Relaxed crystal structures

CeTiGe (P4/nmm), relaxed in PBE:
{"group": "P4/nmm", "origin": 2, "cell": {"a": 4.071, "c": 7.95}, "sites": [["Ce", "2c", 0.25, 0.25, 0.648], ["Ti", "2a", 0.75, 0.25, 0], ["Ge", "2c", 0.25, 0.25, 0.2289]]}

Ce3GeC (Pm-3m), relaxed in r2SCAN:
{"group": "Pm-3m", "cell": {"a": 4.909}, "sites": [["Ge", "1a", 0, 0, 0], ["C", "1b", 0.5, 0.5, 0.5], ["Ce", "3c", 0, 0.5, 0.5]]}
